Relaxed crystal structures

Y2Ni16Zn (R3m), relaxed in r2SCAN:
{"group": "R3m", "cell": {"a": 8.237, "c": 11.984}, "sites": [["Y", "3a", 0, 0, 0], ["Y", "3a", 0, 0, 0.3138], ["Ni", "3a", 0, 0, 0.5537], ["Ni", "9b", 0.1657, 0.8343, 0.488], ["Ni", "9b", 0.1671, 0.8329, 0.1431], ["Ni", "9b", 0.166, 0.834, 0.8332], ["Ni", "18c", -0.0001, 0.2948, 0.6543], ["Zn", "3a", 0, 0, 0.7499]]}

LaYNi10 (Pmmm), relaxed in r2SCAN:
{"group": "Pmmm", "cell": {"a": 3.924, "b": 4.9, "c": 8.498}, "sites": [["La", "1a", 0, 0, 0], ["Y", "1g", 0, 0.5, 0.5], ["Ni", "1d", 0.5, 0, 0.5], ["Ni", "1f", 0.5, 0.5, 0], ["Ni", "2q", 0, 0, 0.3367], ["Ni", "2r", 0, 0.5, 0.1707], ["Ni", "4v", 0.5, 0.2538, 0.2562]]}
